Relaxed structures from a DFT study of these cases:
- N on O's site near the interface of amorphous HfO2 on amorphous InGa3Zn2O8
- N on O's site with added H near the interface of amorphous HfO2 on amorphous InGa3Zn2O8

They can include metastable forms and reference structures, such as a clean host or a free molecule. Learned potentials proposed many of the starting structures, and made any amorphous part.

A periodic cell (Ga30HHf40In10NO159Zn20, charge +2), relaxed in HSE06:
261
Lattice="11 0 0 0 11 0 0 0 25.96" pbc="T T T"
O 8.211 1.485 0.067
O 6.082 8.478 0.057
Ga 0.831 4.868 0.182
O 0.629 1.328 0.412
Ga 1.803 9.389 0.503
O 4.202 0.059 0.7
O 0.638 7.996 0.695
Zn 4.739 1.944 0.887
O 4.45 5.811 0.852
O 10.174 5.806 0.905
O 3.406 8.527 1
In 9.78 2.428 1.145
O 7.845 9.688 1.3
Zn 7.362 0.579 1.521
O 1.742 5.581 1.7
O 7.224 5.982 1.737
Zn 6.941 7.97 1.783
In 9.915 9.812 1.805
O 1.077 10.377 1.936
Ga 1.432 1.311 2.122
Zn 5.601 4.73 2.133
O 3.134 2.101 2.177
Ga 4.383 9.861 2.151
Ga 0.379 6.901 2.287
O 5.818 2.744 2.401
O 0.564 3.035 2.369
O 9.604 7.792 2.435
O 9.32 0.755 2.519
O 8.791 3.673 2.521
Zn 2.605 3.941 2.492
Ga 8.943 5.534 2.529
In 3.336 6.864 2.581
O 5.901 0.069 2.804
O 5.117 8.142 2.94
O 1.62 7.988 3.212
O 4.071 4.988 3.43
Zn 4.505 1.506 3.492
Zn 7.436 2.869 3.584
O 10.669 5.675 3.573
O 3.38 10.304 3.643
Ga 1.517 9.801 3.761
Ga 0.212 3.983 3.915
O 1.139 0.83 4.04
O 10.505 9.693 4.182
Ga 6.995 10.621 4.191
O 8.247 6.097 4.26
O 7.356 8.842 4.305
In 9.3 7.901 4.492
In 10.058 0.797 4.582
O 1.975 3.763 4.673
Ga 5.673 8.054 4.692
O 7.974 1.038 4.931
O 6.538 3.72 5.016
O 2.885 6.684 4.993
O 10.262 2.937 5.078
Ga 3.333 4.968 5.195
O 4.081 1.575 5.408
Ga 7.234 5.295 5.519
In 1.996 1.756 5.692
O 5.87 6.533 5.652
O 6.052 10.713 5.754
O 1.739 9.549 5.903
O 4.496 8.698 6.118
Zn 5.178 3.037 6.203
Ga 2.757 7.938 6.223
Ga 4.276 10.708 6.19
O 9.74 7.887 6.496
O 10.41 0.283 6.643
Ga 7.195 0.824 6.696
N 2.407 10.621 6.677
Ga 10.454 3.439 6.841
O 4.018 4.465 6.838
Zn 10.851 9.412 6.775
O 7.994 5.165 7.216
O 10.648 5.202 7.227
O 1.085 2.674 7.267
Zn 5.602 7.347 7.36
O 6.385 2.244 7.474
Ga 9.226 6.514 7.603
O 9.188 2.486 7.765
O 2.021 7.483 7.812
O 4.815 0.015 7.99
O 8.027 10.796 8.017
O 7.395 7.591 8.181
Ga 9.702 0.758 8.263
Zn 0.954 5.896 8.377
H 4.545 10.227 8.486
Ga 2.151 10.316 8.629
In 7.647 3.589 8.668
O 0.382 9.706 8.691
Ga 4.135 4.663 8.79
O 4.54 6.717 8.834
Ga 7.693 9.221 8.928
Zn 1.753 2.587 8.99
Zn 5.35 1.596 9.127
O 3.746 2.852 9.135
O 10.213 6.826 9.256
O 5.955 4.638 9.446
Ga 2.895 7.431 9.493
O 3.495 9.261 9.496
O 2.433 5.435 9.615
O 1.96 0.71 9.798
O 9.812 0.918 10.09
O 7.081 2.064 10.088
In 6.279 6.614 10.125
Ga 10.82 8.622 10.074
O 9.028 9.208 10.214
O 6.375 8.987 10.293
O 8.797 4.153 10.478
O 1.147 3.068 10.742
Ga 9.506 5.843 10.731
O 1.426 7.772 10.653
O 4.848 0.671 10.779
Ga 4.769 9.88 10.824
Zn 0.507 0.396 11.046
Ga 8.191 0.928 11.026
O 8.065 6.867 11.113
In 3.279 1.938 11.184
Ga 1.844 4.723 11.446
Zn 7.229 3.458 11.593
O 3.551 3.959 11.69
O 10.958 5.25 11.682
Ga 7.91 8.795 11.707
O 5.076 6.635 11.816
O 0.163 9.555 11.861
In 10.261 3.092 12.042
O 7.614 10.639 12.198
O 8.322 2.057 12.518
Ga 4.713 5.028 12.535
Ga 1.15 7.976 12.543
O 4.469 9.247 12.452
O 0.005 1.244 12.747
O 2.789 0.866 12.887
O 2.105 6.258 12.853
O 6.23 4.126 12.992
Zn 5.687 7.934 13.228
O 1.281 3.661 13.304
O 10.57 7.327 13.379
O 7.58 8.178 13.368
Zn 10.424 10.416 13.443
Zn 3.417 10.166 13.679
O 9.708 4.135 13.832
Hf 0.251 5.45 13.885
Hf 7.404 0.769 14.115
Hf 1.553 1.871 14.098
O 2.083 8.558 14.109
O 4.309 5.211 14.378
Zn 8.927 7.402 14.544
O 5.719 1.998 14.733
O 8.956 10.658 14.695
Hf 3.166 6.868 14.757
O 4.916 7.879 14.992
O 0.582 10.813 15.048
Hf 5.758 3.989 15.062
O 6.125 10.577 15.268
O 8.45 2.083 15.36
O 1.659 5.598 15.386
O 2.998 2.357 15.497
O 7.358 5.003 15.623
O 10.091 5.88 15.627
O 3.297 10.524 15.559
O 0.344 2.225 15.712
Hf 9.16 4.017 15.851
Hf 9.952 0.818 16.099
Hf 4.603 0.935 16.133
O 7.962 7.835 16.162
Hf 1.549 9.421 16.185
Hf 6.173 8.819 16.434
O 2.686 7.631 16.624
O 10.989 8.055 16.704
O 5.412 3.955 17.049
Hf 1.82 2.949 17.149
O 10.96 4.074 17.113
Hf 0.682 6.15 17.094
O 10.169 10.341 17.477
O 5.971 1.205 17.607
O 5.496 7.174 17.58
Hf 9.143 8.456 17.742
O 8.451 4.246 17.77
Hf 6.855 5.594 17.816
O 3.515 1.848 17.887
O 9.541 1.802 17.879
O 4.953 9.712 17.897
O 7.513 9.674 17.868
O 2.194 10 17.923
O 2.181 4.786 18.016
O 1.073 1.694 18.523
Hf 3.682 8.07 18.451
O 8.251 6.818 18.707
Hf 5.289 2.814 18.803
Hf 10.053 3.618 18.946
O 10.755 5.73 18.939
O 1.661 7.483 19.014
Hf 10.105 0.386 19.235
Hf 6.418 10.909 19.182
Hf 2.709 0.447 19.31
O 6.112 4.727 19.452
O 10.135 8.398 19.548
O 3.835 6.406 19.654
O 6.921 2.086 19.829
Hf 1.785 5.588 19.917
O 4.653 0.907 19.985
O 3.31 9.39 20.113
O 8.371 10.779 20.081
O 0.81 10.754 20.166
O 0.766 3.84 20.311
O 4.213 3.403 20.447
O 8.916 4.503 20.397
O 9.918 2.027 20.451
Hf 9.462 6.497 20.463
Hf 0.966 8.746 20.521
O 6.142 9.702 20.854
O 2.405 1.529 21.14
Hf 4.731 5.3 21.158
Hf 7.557 3.265 21.308
O 0.394 6.749 21.291
O 8.063 7.656 21.364
Hf 0.61 2.231 21.514
O 2.66 5.565 21.741
Hf 8.086 9.61 21.746
Hf 4.413 9.025 21.89
O 10.281 9.471 21.882
Hf 4.234 1.971 22
O 6.614 4.911 22.019
O 5.258 7.137 22.012
O 2.295 8.403 22.132
O 6.228 2.138 22.574
O 4.338 10.945 22.569
O 9.079 5.775 22.704
O 8.694 2.737 22.935
O 4.221 3.938 22.906
Hf 7.158 6.701 22.985
O 0.554 3.425 23.115
Hf 1.628 6.744 23.054
O 0.428 0.928 23.243
O 6.909 8.777 23.325
O 8.664 10.613 23.488
Hf 10.683 10.126 23.699
Hf 9.73 4.256 23.804
O 0.32 8.181 23.911
O 4.168 8.887 24.049
O 3.215 1.693 24.052
Hf 7.123 2.229 24.445
O 3.066 6.302 24.43
O 0.28 5.769 24.506
O 5.751 5.985 24.549
Hf 3.986 10.832 24.582
Hf 1.307 2.135 24.684
O 6.204 0.246 24.841
Hf 4.126 4.479 24.751
O 8.252 7.173 24.88
O 1.938 10.351 24.935
O 8.035 4.072 24.957
Hf 7.522 9.675 25.051
O 5.464 3.047 25.418
Hf 4.513 7.44 25.434
Hf 10.199 7.364 25.361
O 10.684 3.464 25.52
O 2.334 3.808 25.538
O 9.716 9.48 25.513
Zn 7.301 5.621 25.8

A periodic cell (Ga30HHf40In10NO159Zn20, charge +2), relaxed in HSE06:
261
Lattice="11 0 0 0 11 0 0 0 25.96" pbc="T T T"
O 6.296 8.402 0.045
O 8.176 1.522 0.076
Ga 0.86 4.872 0.147
O 0.754 1.319 0.308
Ga 1.833 9.4 0.561
O 4.212 0.035 0.666
Zn 4.432 2.002 0.717
O 4.503 5.798 0.771
O 0.354 8.305 0.945
O 10.285 5.901 0.952
O 3.461 8.5 0.971
In 9.805 2.39 1.073
O 7.745 10.064 1.35
Zn 6.907 0.849 1.425
O 1.819 5.622 1.603
O 7.173 5.797 1.692
Zn 7.039 8.038 1.825
In 9.788 9.769 1.788
Zn 5.645 4.606 2.034
O 1.646 10.412 2.06
Ga 1.282 1.245 2.151
O 3.101 2.111 2.171
O 6.001 2.615 2.233
Ga 4.318 9.882 2.191
O 10.212 0.762 2.338
O 0.629 3.118 2.309
Ga 0.519 6.841 2.26
O 8.958 7.768 2.345
Ga 8.866 5.706 2.493
In 3.479 6.798 2.52
Zn 2.498 3.939 2.555
O 9.044 3.747 2.658
O 5.684 0.049 2.872
O 5.213 8.104 2.887
O 1.733 7.895 3.147
O 4.169 4.85 3.338
Zn 4.61 1.741 3.388
Zn 7.581 2.791 3.578
O 10.617 5.849 3.559
Ga 10.802 4.015 3.689
Ga 1.522 9.656 3.833
O 10.462 9.543 3.919
O 3.47 10.057 3.889
O 1.203 0.768 4.175
O 8.104 0.979 4.155
Ga 6.934 10.623 4.158
O 8.216 6.041 4.297
In 10.111 0.665 4.549
In 9.207 7.887 4.501
O 7.277 8.873 4.525
O 1.923 4.054 4.583
Ga 5.645 7.927 4.676
O 3.207 6.727 4.847
O 6.535 3.597 4.963
O 10.386 2.872 5.065
Ga 3.477 4.989 5.118
O 3.907 1.639 5.244
In 1.893 2.199 5.455
Ga 7.21 5.176 5.511
Ga 4.035 10.673 5.532
O 5.887 10.974 5.64
O 5.851 6.397 5.651
O 1.717 9.349 5.735
Ga 2.759 7.896 6.108
O 4.58 8.632 6.094
Zn 5.181 2.918 6.17
O 9.767 7.869 6.489
O 10.229 0.066 6.595
Ga 10.446 3.409 6.836
O 4.007 4.377 6.786
Zn 0.067 9.309 6.806
O 8.028 5.069 7.18
O 10.676 5.165 7.176
Ga 6.422 0.429 7.282
O 1.041 2.54 7.264
Zn 5.617 7.285 7.334
Ga 9.236 6.463 7.548
H 3.851 9.583 7.456
N 3.674 10.584 7.518
O 6.264 2.213 7.58
O 9.178 2.469 7.741
O 2.141 7.387 7.757
Ga 9.512 0.703 8.136
O 7.846 10.668 8.113
O 7.412 7.465 8.18
O 4.86 10.957 8.236
Zn 0.974 5.889 8.318
In 7.646 3.544 8.654
Ga 4.132 4.651 8.738
O 0.608 9.636 8.708
O 4.569 6.655 8.827
Zn 1.712 2.553 8.996
Ga 7.744 9.049 8.983
Ga 2.329 10.282 8.952
O 3.662 2.885 9.161
O 10.23 6.771 9.203
Zn 5.264 1.802 9.356
O 5.943 4.567 9.448
Ga 2.911 7.351 9.515
O 2.431 5.412 9.603
O 3.492 9.12 9.818
O 1.947 0.736 9.944
O 9.744 0.805 9.975
O 7.088 2.044 10.108
Ga 10.883 8.569 10.053
In 6.265 6.543 10.157
O 9.103 9.108 10.219
O 6.432 8.905 10.339
O 8.815 4.116 10.464
O 1.091 3.089 10.733
Ga 9.524 5.812 10.688
O 1.393 7.652 10.669
O 4.805 0.7 10.879
Ga 4.875 9.886 10.861
Zn 0.383 0.363 11.016
Ga 8.201 0.892 11.02
O 8.072 6.808 11.104
In 3.188 1.926 11.301
Ga 1.821 4.737 11.411
Zn 7.262 3.454 11.607
O 3.505 3.944 11.721
O 10.957 5.267 11.695
Ga 7.956 8.73 11.73
O 5.051 6.624 11.842
O 0.192 9.53 11.862
In 10.264 3.097 12.066
O 7.673 10.585 12.19
O 8.32 2.026 12.511
Ga 4.678 5.011 12.552
Ga 1.163 7.955 12.552
O 4.712 9.364 12.557
O 10.967 1.213 12.728
O 2.122 6.23 12.871
O 2.766 0.824 12.979
O 6.216 4.118 12.97
O 1.235 3.614 13.319
Zn 5.738 7.895 13.267
O 10.61 7.33 13.428
O 7.637 8.107 13.387
Zn 10.419 10.374 13.444
Zn 3.478 10.135 13.702
O 9.68 4.155 13.824
Hf 0.264 5.439 13.892
Hf 7.384 0.738 14.106
Hf 1.487 1.819 14.133
O 2.132 8.556 14.09
O 4.322 5.191 14.402
Zn 8.944 7.338 14.593
O 5.692 1.985 14.717
O 8.946 10.641 14.69
Hf 3.181 6.855 14.768
Hf 5.797 3.979 15.049
O 4.933 7.854 15.019
O 0.579 10.836 15.059
O 6.125 10.573 15.295
O 8.403 2.067 15.35
O 1.67 5.591 15.401
O 2.931 2.324 15.518
O 7.386 4.999 15.607
O 10.101 5.869 15.636
O 3.314 10.498 15.592
O 0.245 2.26 15.709
Hf 9.189 3.984 15.848
Hf 9.91 0.81 16.1
Hf 4.586 0.946 16.133
O 7.954 7.83 16.191
Hf 1.559 9.432 16.191
Hf 6.172 8.82 16.46
O 2.683 7.638 16.63
O 10.989 8.065 16.707
O 5.424 3.942 17.03
O 10.975 4.095 17.125
Hf 0.693 6.168 17.104
Hf 1.804 2.969 17.158
O 10.157 10.349 17.482
O 5.942 1.193 17.613
O 5.494 7.162 17.591
O 8.462 4.25 17.745
Hf 6.876 5.598 17.803
Hf 9.144 8.466 17.756
O 9.516 1.811 17.872
O 3.498 1.869 17.9
O 4.957 9.688 17.945
O 7.512 9.686 17.889
O 2.156 10.037 17.931
O 2.192 4.796 18.031
O 1.045 1.716 18.53
Hf 3.691 8.056 18.453
O 8.259 6.825 18.707
Hf 5.28 2.827 18.793
Hf 10.055 3.629 18.938
O 10.769 5.75 18.946
O 1.669 7.491 19.014
Hf 10.096 0.399 19.23
Hf 6.416 10.923 19.203
Hf 2.688 0.475 19.32
O 6.116 4.73 19.434
O 10.149 8.431 19.557
O 3.838 6.414 19.665
O 6.91 2.08 19.808
Hf 1.787 5.599 19.935
O 4.635 0.919 19.996
O 3.283 9.396 20.107
O 8.376 10.794 20.096
O 0.79 10.781 20.194
O 0.754 3.861 20.317
O 8.885 4.516 20.324
O 9.889 2.05 20.442
O 4.207 3.43 20.435
Hf 9.471 6.508 20.461
Hf 0.983 8.763 20.514
O 6.151 9.751 20.916
O 2.386 1.577 21.135
Hf 4.742 5.318 21.164
Hf 7.572 3.276 21.27
O 0.415 6.795 21.295
O 8.07 7.704 21.335
Hf 0.576 2.248 21.51
O 2.667 5.607 21.763
Hf 8.107 9.652 21.788
Hf 4.403 9.047 21.866
O 10.268 9.48 21.944
Hf 4.228 1.992 21.983
O 6.627 4.919 21.998
O 5.296 7.179 21.987
O 2.291 8.458 22.162
O 6.224 2.157 22.539
O 9.121 5.754 22.528
O 4.275 10.962 22.551
O 8.694 2.793 22.909
O 4.226 3.96 22.889
Hf 7.215 6.705 22.935
O 0.491 3.469 23.091
Hf 1.636 6.796 23.073
O 0.452 0.937 23.233
O 7.096 8.761 23.429
O 8.653 10.772 23.495
Hf 10.668 10.162 23.732
Hf 9.697 4.34 23.796
O 0.343 8.223 24.004
O 4.305 8.91 24.029
O 3.21 1.706 24.065
Hf 7.115 2.268 24.401
O 3.094 6.398 24.438
O 0.289 5.809 24.508
O 5.767 6.009 24.474
Hf 1.312 2.206 24.634
Hf 3.913 10.825 24.561
Hf 4.137 4.558 24.726
O 6.138 0.357 24.832
O 8.408 6.816 24.764
O 8.018 4.044 24.939
O 1.948 10.236 24.918
Hf 7.496 9.878 25.093
O 5.425 3.092 25.41
Hf 10.174 7.385 25.395
Hf 4.625 7.484 25.417
O 10.673 3.508 25.518
O 2.351 3.856 25.473
O 9.564 9.446 25.469
Zn 7.231 5.573 25.771

A periodic cell (Ga30HHf40In10NO159Zn20, charge +1, net moment 1 μB), relaxed in HSE06:
261
Lattice="11 0 0 0 11 0 0 0 25.96" pbc="T T T"
O 6.232 8.428 0.019
Ga 0.835 4.869 0.119
O 0.602 1.31 0.358
Ga 1.782 9.368 0.545
O 4.495 5.756 0.69
O 4.295 10.973 0.662
O 10.242 5.867 0.909
O 0.433 8.13 0.858
O 3.415 8.457 0.892
Zn 4.764 1.877 0.96
In 9.749 2.418 1.075
O 7.724 9.957 1.289
O 1.788 5.535 1.601
Zn 7.293 0.829 1.694
O 7.166 5.838 1.682
Zn 7.046 7.972 1.77
In 9.785 9.788 1.824
Zn 5.678 4.564 1.979
O 1.04 10.365 1.953
Ga 1.388 1.259 2.106
O 3.13 2.007 2.136
O 6.219 2.614 2.12
Ga 4.493 9.755 2.087
Ga 0.485 6.78 2.242
O 0.56 2.985 2.34
In 3.446 6.78 2.371
O 8.967 7.778 2.37
O 9.34 0.847 2.478
Ga 8.87 5.655 2.508
Zn 2.529 3.83 2.556
O 8.973 3.752 2.567
O 5.204 8.048 2.869
O 5.777 0.025 2.973
O 1.707 7.838 3.135
O 4.175 4.893 3.236
Zn 7.553 2.918 3.545
O 10.558 5.813 3.522
O 3.338 10.153 3.475
Zn 4.037 1.002 3.657
Ga 1.511 9.636 3.739
Ga 0.036 4.039 3.793
O 10.31 9.606 3.995
O 1.155 0.727 4.075
O 8.158 6.039 4.309
O 1.795 4.26 4.426
In 10.073 0.766 4.505
In 9.033 7.939 4.506
Ga 6.728 10.584 4.457
Ga 5.426 7.775 4.727
O 7.054 8.817 4.716
O 3.465 6.878 4.84
Ga 3.362 5.03 4.923
O 8.028 0.856 4.971
O 10.232 2.936 5.029
O 6.659 3.528 5.078
O 3.683 1.995 5.205
Ga 7.234 5.158 5.572
O 1.64 9.267 5.626
O 5.83 6.31 5.755
O 5.841 0.189 5.958
In 1.907 1.247 5.968
Zn 5.136 2.822 6.066
Ga 2.763 7.948 6.143
O 4.585 8.567 6.39
O 9.696 7.892 6.475
O 10.811 0.339 6.583
O 3.862 4.41 6.603
Zn 10.992 9.321 6.677
Ga 7.414 1.02 6.753
Ga 10.492 3.396 6.78
H 3.103 3.88 6.89
Ga 4.743 10.28 7.087
O 1.193 2.774 7.238
O 10.537 5.14 7.294
O 7.912 5.168 7.319
N 2.96 10.904 7.293
O 6.342 2.307 7.545
Zn 5.609 7.066 7.48
O 9.168 2.337 7.609
Ga 9.127 6.578 7.631
O 2.098 7.347 7.743
O 8.299 10.74 7.807
Ga 9.897 0.632 8.212
Zn 0.916 5.876 8.318
O 7.355 7.596 8.285
O 5.777 10.368 8.587
In 7.736 3.555 8.689
O 0.374 9.741 8.662
Ga 7.433 9.387 8.868
Ga 2.166 10.246 8.889
Zn 1.739 2.614 9.01
O 4.566 6.491 9.045
Zn 5.508 1.462 9.148
O 3.784 2.864 9.128
O 10.197 6.865 9.224
Ga 2.851 7.341 9.502
Ga 4.221 4.608 9.572
O 3.457 9.118 9.616
O 2.314 5.461 9.717
O 1.932 0.729 9.917
O 6.144 4.569 9.883
O 9.916 0.984 10.046
Ga 10.7 8.661 10.028
O 7.191 1.994 10.053
O 8.94 9.31 10.132
In 6.409 6.676 10.257
O 8.919 4.125 10.437
O 6.439 8.854 10.516
O 1.314 7.831 10.624
O 4.793 0.688 10.734
Ga 9.58 5.838 10.697
Ga 4.85 9.866 10.7
O 1.263 3.086 10.803
Ga 8.318 0.933 11.025
Zn 0.488 0.426 11.137
In 3.268 1.959 11.177
O 8.218 6.866 11.232
Zn 7.175 3.489 11.515
O 3.721 4.143 11.474
Ga 1.849 4.783 11.521
O 10.97 5.247 11.721
Ga 7.983 8.836 11.715
O 5.146 6.71 11.918
O 0.076 9.607 11.876
In 10.244 3.13 12.034
O 7.719 10.696 12.23
O 4.53 9.396 12.419
O 8.336 2.127 12.485
Ga 1.13 8.042 12.51
Ga 4.81 5.105 12.602
O 0.025 1.328 12.81
O 2.124 6.325 12.828
O 2.849 0.975 12.931
O 6.25 4.093 13.035
Zn 5.722 8.111 13.234
O 1.447 3.771 13.301
O 10.601 7.375 13.402
O 7.626 8.264 13.394
Zn 10.4 10.445 13.483
Zn 3.447 10.229 13.653
O 9.815 4.121 13.866
Hf 0.272 5.516 13.9
Hf 7.422 0.813 14.113
Hf 1.605 1.981 14.106
O 2.106 8.615 14.063
O 4.286 5.225 14.392
Zn 8.935 7.454 14.553
Hf 3.185 6.937 14.729
O 8.943 10.7 14.738
O 5.738 2.015 14.753
O 4.929 7.929 14.99
Hf 5.735 3.999 15.092
O 0.553 10.809 15.06
O 8.481 2.137 15.347
O 6.136 10.607 15.271
O 1.671 5.681 15.384
O 3.059 2.442 15.509
O 3.293 10.574 15.539
O 7.334 5.04 15.616
O 10.077 5.944 15.616
O 0.432 2.216 15.746
Hf 9.143 4.082 15.841
Hf 9.969 0.863 16.107
Hf 4.612 0.957 16.142
O 7.964 7.883 16.174
Hf 1.562 9.462 16.174
Hf 6.178 8.858 16.446
O 2.708 7.687 16.606
O 10.995 8.103 16.712
O 5.407 3.976 17.07
O 10.966 4.121 17.072
Hf 0.685 6.202 17.099
Hf 1.843 2.992 17.163
O 10.127 10.387 17.489
O 5.965 1.218 17.618
O 5.495 7.195 17.577
O 8.453 4.279 17.747
Hf 6.857 5.621 17.831
Hf 9.14 8.498 17.753
O 9.546 1.845 17.874
O 3.509 1.87 17.891
O 4.937 9.732 17.898
O 7.494 9.696 17.905
O 2.152 10.086 17.908
O 2.183 4.833 18.015
Hf 3.69 8.085 18.441
O 1.065 1.77 18.553
O 8.25 6.849 18.698
Hf 5.282 2.837 18.816
Hf 10.072 3.653 18.922
O 10.762 5.766 18.925
O 1.666 7.514 18.99
Hf 10.086 0.424 19.243
Hf 6.42 10.948 19.216
Hf 2.688 0.497 19.319
O 6.115 4.745 19.457
O 10.142 8.441 19.548
O 3.84 6.443 19.664
O 6.921 2.094 19.805
Hf 1.788 5.626 19.925
O 4.639 0.941 19.986
O 3.28 9.423 20.085
O 8.373 10.812 20.106
O 0.783 10.793 20.18
O 0.751 3.894 20.32
O 8.887 4.53 20.305
O 9.895 2.077 20.44
O 4.193 3.449 20.436
Hf 9.464 6.515 20.458
Hf 0.967 8.779 20.508
O 6.145 9.76 20.912
O 2.382 1.593 21.125
Hf 4.733 5.335 21.186
Hf 7.571 3.297 21.272
O 0.411 6.8 21.272
O 8.063 7.706 21.327
Hf 0.581 2.272 21.514
O 2.661 5.609 21.747
Hf 8.099 9.65 21.797
Hf 4.383 9.067 21.858
O 10.266 9.476 21.932
Hf 4.215 2.017 21.999
O 6.625 4.935 21.997
O 5.282 7.199 22.001
O 2.284 8.455 22.13
O 6.219 2.17 22.512
O 9.121 5.752 22.517
O 4.252 10.979 22.529
O 8.691 2.803 22.893
O 4.229 3.977 22.894
Hf 7.219 6.713 22.944
O 0.493 3.455 23.112
Hf 1.629 6.792 23.062
O 0.436 0.934 23.221
O 7.116 8.761 23.447
O 8.663 10.762 23.483
Hf 10.657 10.162 23.732
Hf 9.681 4.332 23.803
O 3.174 1.719 24.026
O 0.355 8.23 23.982
O 4.245 8.935 24
Hf 7.096 2.237 24.402
O 5.774 5.987 24.449
O 3.079 6.361 24.403
O 0.279 5.802 24.471
Hf 3.932 10.869 24.558
O 6.087 0.341 24.711
Hf 1.272 2.166 24.661
Hf 4.119 4.495 24.769
O 8.395 6.774 24.754
O 8.029 3.996 24.976
O 1.934 10.32 24.967
Hf 7.489 9.942 25.119
Hf 4.617 7.469 25.322
O 5.419 3.039 25.411
Hf 10.171 7.375 25.366
O 10.662 3.494 25.503
O 2.312 3.824 25.464
O 9.594 9.438 25.48
Zn 7.228 5.538 25.765
O 8.21 1.364 25.9
